Relaxed structures from a DFT study of these cases:
- a top Cu atom (originally bonded to 3 O) carrying 2 hfac (the surface has 2 H on its O atoms) on bare CuO(111)
- the etch reaction CuO(s) + 2 Hhfac(g) → Cu(hfac)2(g) + H2O(g) of bulk CuO (P21/c)
- a top Cu atom (originally bonded to 3 O) carrying 1 hfac (the surface has 1 H on its O atoms) on bare CuO(111)
- the reaction Cu(hfac)* + Hhfac(g) → Cu(hfac)2* + H* (on O) at a top Cu atom (originally bonded to 3 O) on bare CuO(111)
- the reaction Cu(hfac)2* + 2 H* (on O) → Cu vacancy holding 2 H + Cu(hfac)2(g) at a top Cu atom (originally bonded to 3 O) on bare CuO(111)
- the reaction Cu* + 2 Hhfac(g) → Cu vacancy holding 2 H + Cu(hfac)2(g) at a top Cu atom (originally bonded to 3 O) on bare CuO(111)

They can include metastable forms and reference structures, such as a clean host or a free molecule. Learned potentials proposed many of the starting structures, and made any amorphous part.

A slab (C10Cu64F12H4O68), relaxed in r2SCAN+rVV10 with the first 32 atoms held:
158
Lattice="11.4928 0 0 -4.6043 12.0532 0 0 0 27.5" pbc="T T F"
O -0.957 4.084 6
O 1.908 4.104 6.036
O 4.789 4.084 6
O 7.654 4.104 6.036
O -3.258 10.11 6.002
O -0.391 10.13 6.024
O 2.489 10.11 6.002
O 5.355 10.13 6.024
Cu 0.477 5.282 6.406
Cu 3.379 5.284 6.414
Cu 6.224 5.282 6.406
Cu 9.125 5.284 6.414
Cu -1.823 11.306 6.404
Cu 1.077 11.31 6.412
Cu 3.924 11.306 6.404
Cu 6.823 11.31 6.412
Cu 1.653 2.388 6.542
Cu 4.533 2.367 6.522
Cu 7.399 2.388 6.542
Cu 10.28 2.367 6.522
Cu -0.644 8.418 6.542
Cu 2.236 8.392 6.523
Cu 5.103 8.418 6.542
Cu 7.982 8.392 6.523
O 1.373 0.529 6.86
O 4.236 0.52 6.859
O 7.12 0.529 6.86
O 9.982 0.52 6.859
O 1.934 6.548 6.859
O 7.68 6.548 6.859
O -0.93 6.558 6.861
O 4.816 6.558 6.861
O 10.339 2.588 8.438
O 2.285 8.608 8.441
O 8.033 8.618 8.436
O 7.437 2.545 8.469
O 1.686 2.567 8.466
O 4.579 2.563 8.452
O -0.615 8.588 8.462
O 5.139 8.591 8.462
Cu 1.407 0.716 8.824
Cu 4.272 0.719 8.834
Cu 7.151 0.688 8.823
Cu 10.029 0.747 8.807
Cu -0.888 6.75 8.829
Cu 1.984 6.787 8.832
Cu 4.851 6.753 8.824
Cu 7.725 6.785 8.811
Cu 0.279 3.798 8.89
Cu 3.124 3.767 8.868
Cu 6.022 3.776 8.875
Cu 8.871 3.766 8.854
Cu -2.025 9.808 8.914
Cu 0.818 9.776 8.899
Cu 3.724 9.798 8.909
Cu 6.571 9.796 8.877
O 4.567 4.947 9.336
O 7.454 4.97 9.324
O -1.187 4.952 9.353
O 1.717 4.984 9.364
O 2.26 10.935 9.4
O -3.484 10.971 9.373
O -0.592 10.968 9.416
O 5.151 10.992 9.359
O 1.462 1.041 10.739
O 7.214 1.002 10.733
O 10.074 1.01 10.737
O 7.774 7.045 10.742
O 4.909 7.073 10.743
O 4.308 0.962 10.783
O -0.808 7.064 10.753
O 2.024 7.07 10.793
Cu 0.01 2.201 11.204
Cu 2.902 2.202 11.227
Cu 5.746 2.162 11.182
Cu 8.648 2.196 11.21
Cu 4.632 5.254 11.242
Cu -2.285 8.248 11.226
Cu 1.765 5.248 11.298
Cu 7.51 5.214 11.251
Cu -1.106 5.254 11.265
Cu 3.46 8.234 11.318
Cu 0.611 8.274 11.298
Cu 6.359 8.251 11.265
Cu -3.411 11.292 11.29
Cu 2.33 11.256 11.304
Cu 5.213 11.255 11.292
Cu -0.536 11.193 11.378
O 4.343 3.398 11.624
O 7.177 3.369 11.634
O 10.077 3.407 11.64
O 1.449 3.412 11.671
O 4.895 9.439 11.735
O 7.783 9.465 11.716
O -0.846 9.387 11.778
O 2.053 9.436 11.899
O -1.027 5.39 13.237
O 4.698 5.407 13.202
O 7.588 5.379 13.208
O -3.314 11.534 13.223
O 5.305 11.542 13.201
O 2.361 11.63 13.206
O 1.85 5.479 13.281
H -0.945 8.549 13.307
O -0.391 11.621 13.264
Cu -1.315 3.549 13.564
Cu 1.542 3.634 13.596
Cu 4.425 3.598 13.559
Cu 7.252 3.575 13.557
Cu -2.458 6.634 13.621
Cu 6.152 6.644 13.589
Cu -3.524 9.617 13.631
Cu 5.108 9.651 13.642
Cu -0.142 0.704 13.708
Cu 8.476 0.741 13.675
Cu 2.7 0.776 13.667
Cu 5.589 0.8 13.689
Cu 0.394 6.638 13.696
Cu 3.327 6.68 13.693
Cu 1.972 9.858 13.803
O 4.755 7.841 13.947
O 7.609 7.792 13.888
O -1.002 7.869 14.026
O 1.273 1.925 14.082
O 4.191 1.923 14.177
O 7.026 1.893 14.176
O 9.931 1.874 14.154
O 1.852 7.944 14.312
Cu -0.935 10.613 14.785
H 1.836 7.958 15.28
O -2.591 9.71 15.419
O 6.076 9.77 15.368
O 1.331 10.603 15.603
F 3.944 11.254 15.76
C 6.212 8.937 16.293
O -1.313 11.917 16.286
F 3.818 8.617 16.393
C -2.83 8.969 16.421
C 1.671 11.578 16.363
F 5.071 6.869 16.669
C 4.099 0.664 16.784
F -1.496 7.048 16.824
F -0.475 8.959 16.827
C 3.149 11.659 16.77
C 5.492 0.519 16.916
F 2.307 2.227 16.872
C 4.987 8.196 16.883
C 7.423 8.592 16.906
F 8.15 0.834 17.108
C -1.624 8.352 17.146
F 4.293 3.017 17.219
C 3.495 1.946 17.394
H 6.01 1.289 17.467
H 7.395 7.93 17.76
F 3.385 10.854 17.818
F 4.951 8.374 18.215
F -1.767 8.422 18.476
F 3.341 1.776 18.723

A slab (C10Cu64F12H4O68), relaxed in r2SCAN+rVV10 with the first 32 atoms held:
158
Lattice="11.4928 0 0 -4.6043 12.0532 0 0 0 27.5" pbc="T T F"
O -0.957 4.084 6
O 1.908 4.104 6.036
O 4.789 4.084 6
O 7.654 4.104 6.036
O -3.258 10.11 6.002
O -0.391 10.13 6.024
O 2.489 10.11 6.002
O 5.355 10.13 6.024
Cu 0.477 5.282 6.406
Cu 3.379 5.284 6.414
Cu 6.224 5.282 6.406
Cu 9.125 5.284 6.414
Cu -1.823 11.306 6.404
Cu 1.077 11.31 6.412
Cu 3.924 11.306 6.404
Cu 6.823 11.31 6.412
Cu 1.653 2.388 6.542
Cu 4.533 2.367 6.522
Cu 7.399 2.388 6.542
Cu 10.28 2.367 6.522
Cu -0.644 8.418 6.542
Cu 2.236 8.392 6.523
Cu 5.103 8.418 6.542
Cu 7.982 8.392 6.523
O 1.373 0.529 6.86
O 4.236 0.52 6.859
O 7.12 0.529 6.86
O 9.982 0.52 6.859
O 1.934 6.548 6.859
O 7.68 6.548 6.859
O -0.93 6.558 6.861
O 4.816 6.558 6.861
O 4.572 2.57 8.45
O 10.33 2.585 8.439
O 2.298 8.611 8.441
O 8.042 8.619 8.438
O 7.427 2.548 8.467
O 1.678 2.565 8.468
O -0.602 8.59 8.458
O 5.15 8.596 8.463
Cu 1.409 0.715 8.829
Cu 4.277 0.729 8.835
Cu 7.159 0.695 8.825
Cu 10.032 0.746 8.815
Cu -0.891 6.744 8.813
Cu 1.989 6.785 8.823
Cu 4.851 6.759 8.824
Cu 7.714 6.784 8.805
Cu 0.27 3.793 8.891
Cu 3.115 3.769 8.868
Cu 6.012 3.78 8.877
Cu 8.861 3.763 8.856
Cu -2.012 9.817 8.904
Cu 0.83 9.788 8.884
Cu 3.736 9.805 8.913
Cu 6.582 9.8 8.885
O -1.197 4.946 9.35
O 4.557 4.955 9.334
O 7.446 4.969 9.326
O 1.706 4.982 9.362
O 2.273 10.944 9.397
O -3.471 10.971 9.381
O -0.577 10.983 9.394
O 5.164 10.994 9.38
O 1.467 1.038 10.748
O 7.237 1.012 10.736
O 7.742 7.042 10.735
O -0.819 7.057 10.725
O 4.903 7.079 10.747
O 4.324 0.961 10.79
O 10.086 1.021 10.751
O 2.037 7.059 10.78
Cu 0.02 2.207 11.22
Cu 2.914 2.195 11.234
Cu 5.762 2.16 11.192
Cu 8.667 2.21 11.228
Cu 4.623 5.258 11.241
Cu -2.316 8.233 11.167
Cu 0.623 8.266 11.223
Cu 1.752 5.248 11.298
Cu 7.502 5.215 11.255
Cu -1.113 5.27 11.262
Cu 3.461 8.239 11.31
Cu 6.343 8.258 11.275
Cu -3.404 11.288 11.303
Cu 2.353 11.263 11.303
Cu 5.223 11.265 11.318
Cu -0.529 11.187 11.374
O 4.355 3.4 11.606
O -0.862 9.365 11.645
O 1.464 3.411 11.679
O 7.191 3.373 11.65
O 10.098 3.434 11.667
O 7.781 9.46 11.717
O 4.89 9.449 11.762
O 2.046 9.431 11.86
H -0.92 8.65 12.983
O 4.668 5.395 13.203
O 7.59 5.404 13.208
O -1.051 5.51 13.245
O -3.323 11.507 13.245
O 2.431 11.591 13.212
O 5.319 11.551 13.235
O 1.791 5.5 13.285
O -0.377 11.495 13.281
Cu 4.422 3.566 13.534
Cu -1.31 3.625 13.586
Cu 1.534 3.642 13.597
Cu 7.292 3.592 13.568
Cu 6.122 6.635 13.596
Cu -2.474 6.726 13.606
Cu -0.117 0.726 13.719
Cu 2.723 0.716 13.673
Cu 5.624 0.755 13.671
Cu 8.496 0.756 13.683
Cu 0.361 6.74 13.694
Cu 3.301 6.665 13.688
Cu -3.594 9.622 13.651
Cu 5.07 9.657 13.67
Cu 1.997 9.831 13.766
O 7.561 7.808 13.896
O -0.974 8.199 13.9
O 4.72 7.835 13.969
O 1.316 1.929 14.088
O 4.201 1.882 14.099
O 9.955 1.924 14.127
O 7.059 1.907 14.163
O 1.843 7.936 14.305
Cu -0.971 10.148 14.617
H 1.861 7.973 15.272
O -2.745 9.587 15.527
O 5.946 9.749 15.451
O 1.311 10.461 15.585
O -1.397 11.714 15.816
F 3.86 11.342 15.861
C 6.041 8.874 16.338
F 3.637 8.664 16.399
C 1.537 11.45 16.357
F -1.599 6.876 16.468
C -3.013 8.781 16.463
C 3.87 0.361 16.605
F 4.798 6.86 16.72
C 2.987 11.667 16.828
C 5.235 0.29 16.904
F 3.449 2.693 16.905
C 4.776 8.191 16.914
C 7.229 8.43 16.937
F -0.683 8.779 16.957
F 1.772 1.342 17.146
C -1.81 8.06 17.09
F 7.843 0.875 17.185
C 3.078 1.473 17.331
H 5.623 1.031 17.587
H 7.166 7.724 17.752
F 3.248 10.887 17.892
F 4.727 8.389 18.244
F -1.983 7.802 18.387
F 3.324 1.424 18.656

A slab (C10Cu64F12H4O68), relaxed in r2SCAN+rVV10 with the first 32 atoms held:
158
Lattice="11.4928 0 0 -4.6043 12.0532 0 0 0 27.5" pbc="T T F"
O -0.957 4.084 6
O 1.908 4.104 6.036
O 4.789 4.084 6
O 7.654 4.104 6.036
O -3.258 10.11 6.002
O -0.391 10.13 6.024
O 2.489 10.11 6.002
O 5.355 10.13 6.024
Cu 0.477 5.282 6.406
Cu 3.379 5.284 6.414
Cu 6.224 5.282 6.406
Cu 9.125 5.284 6.414
Cu -1.823 11.306 6.404
Cu 1.077 11.31 6.412
Cu 3.924 11.306 6.404
Cu 6.823 11.31 6.412
Cu 1.653 2.388 6.542
Cu 4.533 2.367 6.522
Cu 7.399 2.388 6.542
Cu 10.28 2.367 6.522
Cu -0.644 8.418 6.542
Cu 2.236 8.392 6.523
Cu 5.103 8.418 6.542
Cu 7.982 8.392 6.523
O 1.373 0.529 6.86
O 4.236 0.52 6.859
O 7.12 0.529 6.86
O 9.982 0.52 6.859
O 1.934 6.548 6.859
O 7.68 6.548 6.859
O -0.93 6.558 6.861
O 4.816 6.558 6.861
O 4.573 2.568 8.45
O 10.332 2.582 8.439
O 2.298 8.607 8.441
O 8.041 8.616 8.438
O 7.429 2.545 8.468
O 1.681 2.562 8.467
O -0.603 8.587 8.459
O 5.15 8.594 8.464
Cu 1.409 0.713 8.831
Cu 4.278 0.726 8.837
Cu 7.158 0.692 8.826
Cu 10.032 0.743 8.816
Cu -0.89 6.741 8.815
Cu 1.991 6.781 8.825
Cu 4.852 6.757 8.825
Cu 7.715 6.781 8.806
Cu 0.273 3.79 8.892
Cu 3.118 3.766 8.869
Cu 6.014 3.777 8.877
Cu 8.864 3.76 8.856
Cu -2.012 9.814 8.905
Cu 0.829 9.784 8.886
Cu 3.736 9.802 8.914
Cu 6.582 9.797 8.886
O 4.559 4.952 9.335
O 7.448 4.965 9.327
O -1.195 4.942 9.351
O 1.708 4.979 9.365
O 2.272 10.94 9.398
O -3.472 10.969 9.382
O -0.577 10.98 9.395
O 5.164 10.991 9.382
O 7.233 1.008 10.738
O 7.744 7.038 10.737
O -0.818 7.053 10.727
O 4.906 7.075 10.749
O 1.464 1.037 10.752
O 4.321 0.96 10.792
O 10.084 1.018 10.752
O 2.039 7.055 10.782
Cu 0.017 2.205 11.224
Cu 2.911 2.193 11.239
Cu 5.759 2.158 11.193
Cu 8.664 2.206 11.229
Cu 4.622 5.254 11.242
Cu -2.315 8.229 11.169
Cu 0.624 8.262 11.225
Cu 1.751 5.244 11.301
Cu 7.5 5.212 11.256
Cu -1.115 5.266 11.264
Cu 3.464 8.235 11.312
Cu 6.346 8.255 11.276
Cu -3.406 11.286 11.305
Cu 2.35 11.259 11.304
Cu 5.222 11.262 11.319
Cu -0.531 11.183 11.374
O 4.352 3.397 11.608
O -0.86 9.361 11.648
O 1.459 3.409 11.682
O 7.189 3.37 11.651
O 10.092 3.43 11.669
O 7.783 9.457 11.719
O 4.891 9.446 11.762
O 2.047 9.428 11.86
H -0.922 8.645 12.986
O 4.663 5.396 13.203
O 7.583 5.401 13.21
O -1.055 5.509 13.247
O -3.327 11.507 13.247
O 5.316 11.549 13.235
O 2.425 11.589 13.212
O 1.787 5.498 13.286
O -0.384 11.494 13.281
Cu 4.412 3.567 13.537
Cu -1.311 3.625 13.587
Cu 1.53 3.639 13.601
Cu 7.283 3.589 13.569
Cu 6.116 6.634 13.598
Cu -2.48 6.724 13.608
Cu -0.122 0.724 13.72
Cu 2.718 0.713 13.678
Cu 5.617 0.754 13.671
Cu 8.49 0.755 13.684
Cu 0.356 6.737 13.696
Cu 3.295 6.664 13.69
Cu -3.597 9.62 13.653
Cu 5.067 9.655 13.671
Cu 1.994 9.828 13.766
O 7.553 7.806 13.898
O -0.979 8.193 13.903
O 4.714 7.833 13.97
O 1.311 1.925 14.09
O 4.192 1.881 14.1
O 9.952 1.924 14.126
O 7.051 1.906 14.165
O 1.838 7.933 14.307
Cu -0.976 10.142 14.617
H 1.856 7.971 15.274
O -2.755 9.586 15.529
O 5.936 9.747 15.456
O 1.305 10.46 15.585
O -1.403 11.714 15.811
F 3.852 11.344 15.864
C 6.032 8.871 16.342
F 3.628 8.662 16.402
C 1.528 11.447 16.36
F -1.606 6.877 16.478
C -3.023 8.78 16.466
C 3.861 0.356 16.607
F 4.789 6.856 16.716
C 2.978 11.666 16.831
C 5.225 0.283 16.91
F 3.421 2.684 16.902
C 4.768 8.186 16.915
C 7.22 8.428 16.94
F -0.691 8.783 16.959
C -1.818 8.063 17.095
F 7.832 0.874 17.188
F 1.759 1.32 17.164
C 3.066 1.463 17.338
H 5.611 1.02 17.599
H 7.158 7.722 17.756
F 3.241 10.886 17.894
F 4.718 8.379 18.245
F -1.99 7.811 18.394
F 3.323 1.422 18.66

A slab (C10Cu64F12H4O68), relaxed in r2SCAN+rVV10 with the first 32 atoms held:
158
Lattice="11.4928 0 0 -4.6043 12.0532 0 0 0 27.5" pbc="T T F"
O -0.957 4.084 6
O 1.908 4.104 6.036
O 4.789 4.084 6
O 7.654 4.104 6.036
O -3.258 10.11 6.002
O -0.391 10.13 6.024
O 2.489 10.11 6.002
O 5.355 10.13 6.024
Cu 0.477 5.282 6.406
Cu 3.379 5.284 6.414
Cu 6.224 5.282 6.406
Cu 9.125 5.284 6.414
Cu -1.823 11.306 6.404
Cu 1.077 11.31 6.412
Cu 3.924 11.306 6.404
Cu 6.823 11.31 6.412
Cu 1.653 2.388 6.542
Cu 4.533 2.367 6.522
Cu 7.399 2.388 6.542
Cu 10.28 2.367 6.522
Cu -0.644 8.418 6.542
Cu 2.236 8.392 6.523
Cu 5.103 8.418 6.542
Cu 7.982 8.392 6.523
O 1.373 0.529 6.86
O 4.236 0.52 6.859
O 7.12 0.529 6.86
O 9.982 0.52 6.859
O 1.934 6.548 6.859
O 7.68 6.548 6.859
O -0.93 6.558 6.861
O 4.816 6.558 6.861
O 10.321 2.587 8.437
O 2.294 8.607 8.442
O 8.046 8.615 8.439
O 1.672 2.566 8.465
O 4.566 2.564 8.456
O 7.419 2.556 8.463
O -0.603 8.591 8.46
O 5.149 8.586 8.467
Cu 1.408 0.718 8.825
Cu 7.15 0.706 8.817
Cu 10.027 0.75 8.812
Cu -0.896 6.743 8.812
Cu 4.847 6.744 8.83
Cu 1.982 6.778 8.821
Cu 7.711 6.779 8.806
Cu 4.274 0.726 8.855
Cu 0.264 3.792 8.89
Cu 3.11 3.762 8.877
Cu 6.003 3.777 8.89
Cu 8.853 3.766 8.857
Cu -2.009 9.819 8.907
Cu 0.827 9.792 8.885
Cu 3.736 9.805 8.898
Cu 6.583 9.796 8.876
O -1.203 4.945 9.348
O 7.436 4.968 9.338
O 4.549 4.942 9.361
O 1.7 4.976 9.363
O -3.473 10.972 9.368
O -0.577 10.986 9.416
O 2.274 10.952 9.369
O 5.165 10.997 9.361
O 1.457 1.044 10.741
O 7.216 1.028 10.725
O 10.069 1.022 10.749
O 7.734 7.038 10.739
O -0.838 7.052 10.724
O 4.311 0.958 10.827
O 2.018 7.046 10.775
O 4.896 7.059 10.757
Cu 0.005 2.206 11.22
Cu 5.745 2.164 11.223
Cu 8.648 2.215 11.229
Cu -2.328 8.233 11.152
Cu 0.606 8.259 11.209
Cu 2.901 2.191 11.262
Cu 1.731 5.239 11.302
Cu 4.6 5.249 11.277
Cu 7.471 5.223 11.272
Cu -1.149 5.268 11.262
Cu 3.448 8.224 11.264
Cu 6.34 8.248 11.259
Cu -3.411 11.293 11.285
Cu 2.338 11.275 11.268
Cu 5.218 11.266 11.298
Cu -0.55 11.181 11.42
O -0.875 9.36 11.631
O 1.445 3.405 11.684
O 4.336 3.396 11.658
O 7.177 3.383 11.663
O 10.08 3.431 11.664
O 4.882 9.437 11.685
O 7.769 9.459 11.704
O 2.044 9.431 11.795
H -0.994 8.661 12.953
O 4.618 5.42 13.245
O 7.509 5.448 13.23
O -1.134 5.512 13.242
O -3.337 11.53 13.216
O 5.293 11.509 13.244
O 2.424 11.589 13.168
O 1.747 5.497 13.284
O -0.434 11.432 13.363
Cu -1.351 3.625 13.582
Cu 1.501 3.635 13.602
Cu 4.387 3.568 13.586
Cu 7.246 3.618 13.58
Cu -2.551 6.756 13.627
Cu -3.591 9.667 13.627
Cu 4.955 9.657 13.589
Cu -0.138 0.721 13.699
Cu 2.712 0.688 13.742
Cu 5.598 0.727 13.703
Cu 8.465 0.754 13.669
Cu 0.296 6.73 13.665
Cu 3.242 6.681 13.726
Cu 6.055 6.695 13.651
Cu 2.071 9.799 13.688
O -1.053 8.173 13.852
O 4.639 7.902 14.043
O 7.497 7.873 13.987
O 1.293 1.917 14.085
O 7.036 1.919 14.139
O 9.936 1.911 14.095
O 4.179 1.874 14.154
O 1.778 7.929 14.262
Cu -0.696 10.027 14.78
H 1.678 8.03 15.224
O -2.904 9.814 15.497
O 1.609 10.385 15.501
F 6.04 9.7 15.859
F 4.201 11.541 16.036
O -0.991 11.65 15.954
O -0.301 8.791 16.304
C -3.262 8.93 16.32
C 1.908 11.179 16.443
F 0.179 6.045 16.482
C 4.347 0.276 16.695
F 6.2 7.702 16.718
C 6.743 8.919 16.7
F 2.48 1.745 16.862
C -1.068 7.991 16.89
C 5.697 0.071 17.033
C -2.455 8.02 17.002
C 3.342 11.045 16.958
F 3.641 9.753 17.14
F 4.424 2.577 17.331
C 3.662 1.472 17.393
C -0.312 6.804 17.505
H 8.557 7.293 17.64
H 6.125 0.707 17.793
F 6.599 9.446 17.929
F 3.567 11.69 18.102
F 0.734 7.209 18.225
F -1.066 6.008 18.262
F 3.482 1.181 18.698

A slab (C10Cu64F12H4O68), relaxed in r2SCAN+rVV10 with the first 32 atoms held:
158
Lattice="11.4928 0 0 -4.6043 12.0532 0 0 0 27.5" pbc="T T F"
O -0.957 4.084 6
O 1.908 4.104 6.036
O 4.789 4.084 6
O 7.654 4.104 6.036
O -3.258 10.11 6.002
O -0.391 10.13 6.024
O 2.489 10.11 6.002
O 5.355 10.13 6.024
Cu 0.477 5.282 6.406
Cu 3.379 5.284 6.414
Cu 6.224 5.282 6.406
Cu 9.125 5.284 6.414
Cu -1.823 11.306 6.404
Cu 1.077 11.31 6.412
Cu 3.924 11.306 6.404
Cu 6.823 11.31 6.412
Cu 1.653 2.388 6.542
Cu 4.533 2.367 6.522
Cu 7.399 2.388 6.542
Cu 10.28 2.367 6.522
Cu -0.644 8.418 6.542
Cu 2.236 8.392 6.523
Cu 5.103 8.418 6.542
Cu 7.982 8.392 6.523
O 1.373 0.529 6.86
O 4.236 0.52 6.859
O 7.12 0.529 6.86
O 9.982 0.52 6.859
O 1.934 6.548 6.859
O 7.68 6.548 6.859
O -0.93 6.558 6.861
O 4.816 6.558 6.861
O 4.595 2.552 8.449
O 10.349 2.589 8.438
O 2.281 8.616 8.44
O 8.025 8.619 8.433
O 7.454 2.549 8.464
O 1.696 2.563 8.463
O -0.618 8.584 8.468
O 5.128 8.593 8.464
Cu 1.422 0.713 8.819
Cu 4.294 0.706 8.838
Cu 7.175 0.702 8.83
Cu 10.041 0.755 8.819
Cu 4.848 6.746 8.82
Cu -0.899 6.751 8.84
Cu 1.969 6.793 8.818
Cu 7.727 6.784 8.803
Cu 0.288 3.794 8.893
Cu 3.138 3.758 8.86
Cu 6.033 3.767 8.88
Cu 8.885 3.765 8.869
Cu -2.033 9.798 8.916
Cu 0.816 9.776 8.905
Cu 3.719 9.812 8.904
Cu 6.563 9.799 8.87
O 4.578 4.937 9.339
O 1.73 4.982 9.339
O 7.462 4.965 9.322
O -1.172 4.951 9.372
O -0.601 10.945 9.445
O -3.488 10.967 9.367
O 2.255 10.954 9.394
O 5.151 11.001 9.36
O 1.514 1.03 10.729
O 7.288 1.023 10.738
O 4.89 7.064 10.739
O 7.769 7.054 10.728
O 4.38 0.957 10.771
O 10.117 1.018 10.756
O -0.844 7.099 10.775
O 1.983 7.072 10.772
Cu 0.063 2.196 11.222
Cu 2.966 2.185 11.221
Cu 5.813 2.166 11.224
Cu 7.493 5.214 11.233
Cu 6.345 8.241 11.243
Cu 8.714 2.233 11.265
Cu 1.783 5.237 11.261
Cu 4.646 5.244 11.251
Cu -1.094 5.266 11.281
Cu -2.303 8.226 11.316
Cu 3.434 8.231 11.26
Cu -3.39 11.287 11.275
Cu 2.344 11.278 11.293
Cu 5.235 11.251 11.294
Cu 0.579 8.251 11.375
Cu -0.527 11.196 11.382
O 1.519 3.395 11.644
O 4.39 3.393 11.639
O -1.306 3.421 11.726
O 7.217 3.382 11.708
O 4.884 9.418 11.699
O 7.769 9.453 11.718
O 2.024 9.434 11.843
O -0.879 9.356 12.052
O 7.55 5.51 13.109
O 4.711 5.429 13.211
O -1.073 5.533 13.215
O 1.861 5.481 13.215
O -3.264 11.531 13.194
O 5.353 11.466 13.228
O 2.44 11.583 13.199
O -0.366 11.609 13.255
Cu 1.572 3.63 13.558
Cu 4.473 3.588 13.562
Cu 6.136 6.714 13.635
Cu 5.001 9.639 13.621
Cu -3.547 9.659 13.619
Cu -0.079 0.706 13.666
Cu 8.522 0.707 13.651
Cu 2.764 0.762 13.685
Cu 5.673 0.786 13.699
Cu 10.037 3.642 13.671
Cu 7.459 3.665 13.655
Cu -2.525 6.678 13.672
Cu 3.342 6.676 13.692
Cu 2.243 9.767 13.733
Cu 0.404 6.614 13.754
Cu -0.655 9.82 13.915
O 7.593 7.869 14.027
O 9.976 1.818 14.06
O 1.333 1.931 14.082
O 7.125 1.895 14.133
O 4.732 7.881 14.108
O 4.253 1.913 14.176
O 1.872 7.891 14.273
O -0.968 7.769 14.774
O 8.747 4.061 15.088
H 1.919 7.97 15.238
O -2.932 9.876 15.445
O 3.077 10.167 15.489
H 8.761 3.281 15.66
O 0.17 10.174 15.658
F 0.119 5.547 16.005
C -1.17 7.561 16.053
F 5.2 11.624 16.094
F 2.845 0.122 16.219
C 2.877 11.149 16.252
C -3.049 9.115 16.426
C 0.416 11.188 16.367
F 6.107 9.122 16.664
C 1.669 11.712 16.666
C -0.181 6.63 16.755
C -2.166 8.09 16.824
C 4.142 11.752 16.895
F 0.992 7.286 16.96
C -0.789 11.84 17.078
F 8.602 1.001 17.183
H 6.322 0.525 17.306
C 7.236 9.401 17.334
F 7.218 10.688 17.688
F 4.141 0.88 17.769
H -2.275 7.708 17.827
F -0.606 6.199 17.933
F -1.309 10.948 17.947
F 4.402 11.109 18.047
F 7.237 8.663 18.454
